Relaxed structures: Pnma BaCu2S2(001) on P-4m2 InGaAs2(100) [zincblende (110)]

2 cells of BaCu2S2(001) on 3 of InGaAs2(100), with [010] along [010]; the film is strained by +3.1% and −3.2% in the plane and +0.6% along its normal. The learned potential PET-MAD placed the film on the substrate, for up to three pairs of terminations. DFT then relaxed up to 6 Å on each side of the interface, with the rest of the substrate held and the rest of the film rigid, and the same atoms of each slab alone.

The strained slab of Pnma BaCu2S2(001) alone (20 Ba, 40 Cu and 40 S atoms), relaxed in r2SCAN+rVV10:
100
Lattice="4.1287 0 0 0 17.7871 0 0 0 38.4" pbc="T T F"
Cu 3.886 4.309 6.496
S 1.822 3.522 6.609
Cu 3.862 11.2 6.918
S 1.797 12.241 6.925
Cu 1.819 5.424 7.629
Cu 1.823 1.361 7.669
Cu 1.804 9.94 7.849
Cu 1.795 14.228 7.75
S 3.868 9.096 7.982
S 3.888 0.62 8.09
Cu 3.88 6.835 8.349
Cu 3.913 16.156 8.475
S 1.834 15.477 9.494
Ba 3.881 3.569 9.574
S 1.81 6.401 9.551
Ba 3.871 12.664 9.654
Ba 3.875 8.464 11.155
Ba 3.878 17.433 11.212
S 1.809 10.941 11.333
S 1.814 2.075 11.371
Cu 1.813 5.617 11.71
Cu 1.812 14.684 11.74
Cu 3.875 2.66 12.574
S 3.877 4.988 12.551
Cu 3.875 11.554 12.574
S 3.877 13.881 12.551
Cu 1.812 1.173 13.443
Cu 1.812 10.067 13.443
S 1.811 7.737 13.464
S 1.811 16.63 13.464
Cu 3.877 6.951 14.214
Cu 3.877 15.844 14.214
S 3.878 1.779 14.739
S 3.878 10.673 14.739
Ba 1.812 4.311 14.817
Ba 1.812 13.204 14.817
Ba 1.811 8.752 16.388
Ba 1.811 17.646 16.388
S 3.876 6.229 16.464
S 3.876 15.123 16.464
Cu 3.875 2.498 16.989
Cu 3.875 11.391 16.989
S 1.811 3.291 17.741
S 1.811 12.185 17.741
Cu 1.811 5.62 17.763
Cu 1.811 14.514 17.763
Cu 3.874 7.105 18.634
Cu 3.874 15.999 18.634
S 3.877 0.542 18.652
S 3.877 9.436 18.652
Cu 1.812 1.331 19.401
Cu 1.812 10.224 19.401
S 1.81 6.499 19.927
S 1.81 15.392 19.927
Ba 3.875 3.968 20.008
Ba 3.875 12.862 20.008
Ba 3.877 8.421 21.577
Ba 3.877 17.315 21.577
S 1.812 2.049 21.658
S 1.812 10.943 21.658
Cu 1.813 5.783 22.183
Cu 1.813 14.677 22.183
S 3.877 4.988 22.931
S 3.877 13.881 22.931
Cu 3.875 2.66 22.953
Cu 3.875 11.554 22.953
Cu 1.812 1.173 23.823
S 1.811 7.737 23.843
Cu 1.812 10.067 23.823
S 1.811 16.63 23.843
Cu 3.877 6.951 24.593
Cu 3.877 15.844 24.593
S 3.878 1.779 25.118
S 3.878 10.673 25.118
Ba 1.812 4.311 25.196
Ba 1.812 13.204 25.196
Ba 1.813 8.726 26.738
Ba 1.813 17.619 26.738
S 3.878 6.197 26.827
S 3.878 15.09 26.827
Cu 3.876 2.53 27.331
Cu 3.876 11.424 27.331
S 1.812 3.311 28.123
S 1.812 12.205 28.123
Cu 1.816 5.663 28.166
Cu 1.816 14.556 28.166
S 3.88 0.509 28.928
S 3.88 9.402 28.928
Cu 3.875 7.064 28.997
Cu 3.875 15.958 28.997
Cu 1.813 1.425 29.675
Cu 1.813 10.319 29.675
S 1.814 6.475 30.356
S 1.814 15.369 30.356
Ba 3.875 3.922 30.462
Ba 3.875 12.816 30.462
Ba 3.883 8.654 31.761
Ba 3.883 17.547 31.761
S 1.814 1.994 31.89
S 1.814 10.888 31.89

The interface (36 As, 20 Ba, 40 Cu, 18 Ga, 18 In and 40 S atoms), relaxed in r2SCAN+rVV10:
172
Lattice="4.1287 0 0 0 17.7871 0 0 0 64" pbc="T T F"
As 2.058 4.101 7.185
As 2.058 10.031 7.185
As 2.058 15.96 7.185
In 4.123 5.509 7.824
In 4.123 11.438 7.824
In 4.123 17.367 7.824
As 0 1.605 9.432
Ga 2.066 2.978 9.385
As 0 7.534 9.432
Ga 2.066 8.907 9.385
As 0 13.463 9.432
Ga 2.066 14.836 9.385
As 2.065 4.307 11.501
In 0.001 5.923 11.524
As 2.065 10.236 11.501
In 0.001 11.852 11.524
As 2.065 16.165 11.501
In 0.001 17.781 11.524
As 0 1.602 13.573
Ga 2.064 2.965 13.573
As 0 7.531 13.573
Ga 2.064 8.893 13.573
As 0 13.46 13.573
Ga 2.064 14.823 13.573
In 0 0 15.637
As 2.064 4.327 15.637
In 0 5.929 15.637
As 2.064 10.256 15.637
In 0 11.858 15.637
As 2.064 16.185 15.637
As 0 1.602 17.702
Ga 2.064 2.965 17.702
As 0 7.531 17.702
Ga 2.064 8.893 17.702
As 0 13.46 17.702
Ga 2.064 14.823 17.702
In 0 0 19.766
As 2.064 4.327 19.766
In 0 5.929 19.766
As 2.064 10.256 19.766
In 0 11.858 19.766
As 2.064 16.185 19.766
As 0 1.602 21.831
Ga 2.064 2.965 21.831
As 0 7.531 21.831
Ga 2.064 8.893 21.831
As 0 13.46 21.831
Ga 2.064 14.823 21.831
In 0 0 23.895
As 2.064 4.327 23.895
In 0 5.929 23.895
As 2.064 10.256 23.895
In 0 11.858 23.895
As 2.064 16.185 23.895
Ga 2.054 8.827 25.836
Ga 2.066 2.869 25.948
As 4.116 7.514 25.912
As 0.004 13.568 25.924
Ga 2.071 14.937 26.04
As 0.006 1.468 26.13
As 2.05 10.328 27.746
As 2.035 4.366 27.915
In 4.107 11.879 27.873
In 4.105 5.936 27.984
As 2.103 16.136 28.274
In 0.026 0.035 28.482
Ga 2.073 8.655 29.432
As 0.018 7.563 30.04
Ga 2.197 14.312 30.026
Ga 2.031 3.242 30.074
As 0.229 12.832 30.272
As 4.048 1.846 30.508
Cu 4.016 14.97 31.621
S 2.004 4.753 31.895
Cu 0.515 6.369 31.982
Cu 1.248 11.956 32.334
Cu 1.385 2.576 32.448
S 1.876 14.182 32.564
Cu 3.473 1.155 32.747
S 3.877 16.771 33.134
S 3.758 7.897 33.387
Cu 3.827 10.221 33.383
Cu 1.821 16.152 33.971
Cu 1.702 7.307 34.085
S 1.774 10.916 34.33
S 1.911 1.959 34.518
Ba 3.823 4.484 34.499
Ba 3.856 13.507 34.674
Ba 3.898 0.095 36.064
Ba 3.848 8.929 36.25
S 1.765 6.403 36.263
S 1.802 15.352 36.263
Cu 1.799 2.728 36.734
Cu 1.793 11.623 36.675
S 3.865 3.51 37.506
Cu 3.864 5.838 37.529
S 3.865 12.403 37.506
Cu 3.864 14.731 37.529
S 1.8 0.761 38.419
Cu 1.801 7.324 38.398
S 1.8 9.655 38.419
Cu 1.801 16.218 38.398
Cu 3.865 1.547 39.169
Cu 3.865 10.441 39.169
S 3.867 6.719 39.693
S 3.867 15.612 39.693
Ba 1.801 4.187 39.772
Ba 1.801 13.081 39.772
Ba 1.8 8.639 41.343
Ba 1.8 17.533 41.343
S 3.865 2.269 41.419
S 3.865 11.162 41.419
Cu 3.864 6 41.944
Cu 3.864 14.893 41.944
Cu 1.8 2.878 42.718
S 1.8 5.207 42.695
Cu 1.8 11.771 42.718
S 1.8 14.1 42.695
Cu 3.863 1.392 43.589
S 3.866 7.955 43.607
Cu 3.863 10.286 43.589
S 3.866 16.849 43.607
Cu 1.8 7.167 44.356
Cu 1.8 16.06 44.356
S 1.798 1.999 44.882
S 1.798 10.893 44.882
Ba 3.864 4.529 44.963
Ba 3.864 13.423 44.963
Ba 3.866 0.077 46.531
Ba 3.866 8.97 46.531
S 1.8 6.449 46.613
S 1.8 15.342 46.613
Cu 1.802 2.714 47.138
Cu 1.802 11.608 47.138
S 3.865 3.51 47.885
Cu 3.864 5.838 47.908
S 3.865 12.403 47.885
Cu 3.864 14.731 47.908
S 1.8 0.761 48.798
Cu 1.801 7.324 48.777
S 1.8 9.655 48.798
Cu 1.801 16.218 48.777
Cu 3.865 1.547 49.548
Cu 3.865 10.441 49.548
S 3.867 6.719 50.072
S 3.867 15.612 50.072
Ba 1.801 4.187 50.151
Ba 1.801 13.081 50.151
Ba 1.802 8.666 51.692
Ba 1.802 17.559 51.692
S 3.867 2.301 51.782
S 3.867 11.194 51.782
Cu 3.864 5.967 52.286
Cu 3.864 14.861 52.286
Cu 1.804 2.835 53.121
S 1.801 5.186 53.078
Cu 1.804 11.729 53.121
S 1.801 14.08 53.078
S 3.869 7.989 53.883
S 3.869 16.883 53.883
Cu 3.864 1.433 53.951
Cu 3.864 10.327 53.951
Cu 1.802 7.073 54.63
Cu 1.802 15.966 54.63
S 1.802 2.022 55.31
S 1.802 10.916 55.31
Ba 3.864 4.576 55.416
Ba 3.864 13.469 55.416
Ba 3.872 8.738 56.715
Ba 3.872 17.631 56.715
S 1.803 6.503 56.844
S 1.803 15.397 56.844

The interface (36 As, 20 Ba, 40 Cu, 18 Ga, 18 In and 40 S atoms), relaxed in r2SCAN+rVV10:
172
Lattice="4.1287 0 0 0 17.7871 0 0 0 64" pbc="T T F"
As 4.125 1.472 7.257
As 4.125 7.401 7.257
As 4.125 13.33 7.257
Ga 2.061 2.571 8.025
Ga 2.061 8.5 8.025
Ga 2.061 14.429 8.025
In 0.001 0.029 9.491
In 0.001 5.958 9.491
In 0.001 11.887 9.491
As 2.063 4.346 9.686
As 2.063 10.274 9.686
As 2.063 16.204 9.686
As 0.002 1.565 11.662
Ga 2.066 2.944 11.728
As 0.002 7.494 11.662
Ga 2.066 8.873 11.728
As 0.002 13.423 11.662
Ga 2.066 14.802 11.728
In 0 0 13.763
As 2.064 4.327 13.763
In 0 5.929 13.763
As 2.064 10.256 13.763
In 0 11.858 13.763
As 2.064 16.185 13.763
As 0 1.602 15.828
Ga 2.064 2.965 15.828
As 0 7.531 15.828
Ga 2.064 8.893 15.828
As 0 13.46 15.828
Ga 2.064 14.823 15.828
In 0 0 17.892
As 2.064 4.327 17.892
In 0 5.929 17.892
As 2.064 10.256 17.892
In 0 11.858 17.892
As 2.064 16.185 17.892
As 0 1.602 19.956
Ga 2.064 2.965 19.956
As 0 7.531 19.956
Ga 2.064 8.893 19.956
As 0 13.46 19.956
Ga 2.064 14.823 19.956
In 0 0 22.021
As 2.064 4.327 22.021
In 0 5.929 22.021
As 2.064 10.256 22.021
In 0 11.858 22.021
As 2.064 16.185 22.021
As 0 1.602 24.085
Ga 2.064 2.965 24.085
As 0 7.531 24.085
Ga 2.064 8.893 24.085
As 0 13.46 24.085
Ga 2.064 14.823 24.085
In 4.112 5.793 26.002
As 2.057 10.42 26.024
In 0.02 0.008 26.231
As 2.056 4.228 26.157
As 2.082 16.146 26.222
In 4.127 12.001 26.26
As 4.004 7.701 27.764
Ga 1.93 8.986 27.963
Ga 2.128 2.978 28.316
As 0.068 1.595 28.398
Ga 2.125 14.819 28.362
As 0.033 13.375 28.542
In 0.107 5.944 29.507
As 2.166 4.559 30.218
As 1.847 9.655 30.26
In 3.873 11.24 30.252
As 2.235 16.061 30.516
In 0.174 17.707 30.463
Cu 2.302 8.748 32.514
Cu 2.4 17.653 32.624
S 2.635 11.805 32.748
Ba 0.421 14.217 32.679
Cu 0.317 1.428 32.772
S 2.383 2.405 32.985
Ba 0.293 4.815 32.954
Cu 0.595 10.69 32.999
S 0.232 8.445 33.469
S 0.344 17.131 33.734
S 2.374 5.811 34.941
Cu 2.465 12.34 34.98
S 2.436 14.697 34.959
Cu 2.384 3.358 35.078
Cu 0.314 6.531 35.678
Cu 0.369 15.466 35.656
Ba 2.409 9.202 36.012
Ba 2.413 0.319 36.092
S 0.397 11.678 36.119
S 0.333 2.821 36.166
Ba 2.419 4.79 37.788
Ba 2.419 13.683 37.788
S 0.356 7.312 37.865
S 0.356 16.206 37.865
Cu 0.355 2.15 38.39
Cu 0.355 11.044 38.39
S 2.42 1.357 39.141
S 2.42 10.25 39.141
Cu 2.419 7.922 39.163
Cu 2.419 16.815 39.163
Cu 0.354 6.436 40.035
Cu 0.354 15.33 40.035
S 0.357 4.106 40.053
S 0.357 12.999 40.053
Cu 2.42 3.317 40.801
Cu 2.42 12.211 40.801
S 2.418 7.043 41.328
S 2.418 15.937 41.328
Ba 0.355 0.68 41.409
Ba 0.355 9.573 41.409
Ba 0.356 5.121 42.977
Ba 0.356 14.014 42.977
S 2.42 2.599 43.058
S 2.42 11.492 43.058
Cu 2.422 7.758 43.583
Cu 2.422 16.652 43.583
S 0.356 8.554 44.331
S 0.356 17.447 44.331
Cu 0.355 1.988 44.353
Cu 0.355 10.882 44.353
Cu 2.421 3.475 45.223
S 2.42 5.805 45.243
Cu 2.421 12.368 45.223
S 2.42 14.699 45.243
Cu 0.356 6.591 45.994
Cu 0.356 15.485 45.994
S 0.358 2.869 46.518
S 0.358 11.762 46.518
Ba 2.421 0.338 46.597
Ba 2.421 9.231 46.597
Ba 2.419 4.79 48.168
S 0.356 7.312 48.244
Ba 2.419 13.683 48.168
S 0.356 16.206 48.244
Cu 0.355 2.15 48.769
Cu 0.355 11.044 48.769
S 2.42 1.357 49.52
Cu 2.419 7.922 49.542
S 2.42 10.25 49.52
Cu 2.419 16.815 49.542
S 0.357 4.106 50.432
Cu 0.354 6.436 50.414
S 0.357 12.999 50.432
Cu 0.354 15.33 50.414
Cu 2.42 3.317 51.181
Cu 2.42 12.211 51.181
S 2.418 7.043 51.707
S 2.418 15.937 51.707
Ba 0.355 0.68 51.788
Ba 0.355 9.573 51.788
S 2.419 2.633 53.406
Ba 0.355 5.059 53.413
S 2.419 11.527 53.406
Ba 0.355 13.953 53.413
Cu 2.421 7.768 53.899
Cu 2.421 16.661 53.899
Cu 0.349 2.129 54.608
S 0.356 8.622 54.632
Cu 0.349 11.022 54.608
S 0.356 17.516 54.632
S 2.417 5.99 55.964
S 2.417 14.884 55.964
Cu 0.352 6.778 56.091
Cu 0.352 15.671 56.091
Cu 2.423 3.823 56.493
Cu 2.423 12.717 56.493
Ba 2.419 0.601 56.739
Ba 2.419 9.494 56.739
S 0.358 2.843 56.795
S 0.358 11.736 56.795

The strained slab of Pnma BaCu2S2(001) alone (20 Ba, 40 Cu and 40 S atoms), relaxed in r2SCAN+rVV10:
100
Lattice="4.1287 0 0 0 17.7871 0 0 0 38.4" pbc="T T F"
S 2.418 3.065 7.087
S 2.423 11.961 7.085
Ba 0.348 5.439 7.265
Ba 0.35 14.332 7.265
Cu 2.403 0.784 7.559
Cu 2.399 9.679 7.554
S 0.341 8.731 8.042
S 0.343 17.623 8.048
Cu 0.337 2.197 8.261
Cu 0.333 11.09 8.262
Cu 2.396 3.512 9.339
Cu 2.391 12.405 9.338
S 2.411 5.948 9.441
S 2.412 14.841 9.441
Cu 0.347 6.571 10.216
Cu 0.347 15.47 10.213
Ba 2.411 0.335 10.632
S 0.348 2.887 10.609
Ba 2.411 9.227 10.629
S 0.349 11.779 10.608
Ba 2.412 4.806 12.289
Ba 2.412 13.699 12.289
S 0.349 7.329 12.365
S 0.349 16.222 12.365
Cu 0.348 2.166 12.89
Cu 0.348 11.06 12.89
S 2.413 1.373 13.641
S 2.413 10.267 13.641
Cu 2.413 7.938 13.663
Cu 2.413 16.831 13.663
Cu 0.347 6.452 14.535
Cu 0.347 15.346 14.535
S 0.35 4.122 14.553
S 0.35 13.015 14.553
Cu 2.413 3.333 15.302
Cu 2.413 12.227 15.302
S 2.411 7.059 15.828
S 2.411 15.953 15.828
Ba 0.348 0.696 15.909
Ba 0.348 9.589 15.909
Ba 0.35 5.137 17.477
Ba 0.35 14.03 17.477
S 2.413 2.615 17.559
S 2.413 11.509 17.559
Cu 2.415 7.775 18.084
Cu 2.415 16.668 18.084
S 0.35 8.57 18.831
S 0.35 17.464 18.831
Cu 0.348 2.004 18.854
Cu 0.348 10.898 18.854
Cu 2.414 3.491 19.723
S 2.413 5.821 19.744
Cu 2.414 12.385 19.723
S 2.413 14.715 19.744
Cu 0.349 6.607 20.494
Cu 0.349 15.501 20.494
S 0.351 2.885 21.018
S 0.351 11.779 21.018
Ba 2.414 0.354 21.097
Ba 2.414 9.247 21.097
Ba 2.412 4.806 22.668
S 0.349 7.329 22.744
Ba 2.412 13.699 22.668
S 0.349 16.222 22.744
Cu 0.348 2.166 23.269
Cu 0.348 11.06 23.269
S 2.413 1.373 24.02
Cu 2.413 7.938 24.043
S 2.413 10.267 24.02
Cu 2.413 16.831 24.043
S 0.35 4.122 24.932
Cu 0.347 6.452 24.914
S 0.35 13.015 24.932
Cu 0.347 15.346 24.914
Cu 2.413 3.333 25.681
Cu 2.413 12.227 25.681
S 2.411 7.059 26.207
S 2.411 15.953 26.207
Ba 0.348 0.696 26.288
Ba 0.348 9.589 26.288
S 2.412 2.649 27.906
Ba 0.349 5.075 27.913
S 2.412 11.543 27.906
Ba 0.349 13.969 27.913
Cu 2.415 7.784 28.399
Cu 2.415 16.677 28.399
Cu 0.343 2.145 29.108
S 0.349 8.638 29.132
Cu 0.343 11.039 29.108
S 0.349 17.532 29.132
S 2.41 6.007 30.464
S 2.41 14.9 30.464
Cu 0.345 6.794 30.591
Cu 0.345 15.688 30.591
Cu 2.417 3.839 30.993
Cu 2.417 12.733 30.993
Ba 2.412 0.617 31.239
Ba 2.412 9.51 31.239
S 0.351 2.859 31.296
S 0.351 11.752 31.296
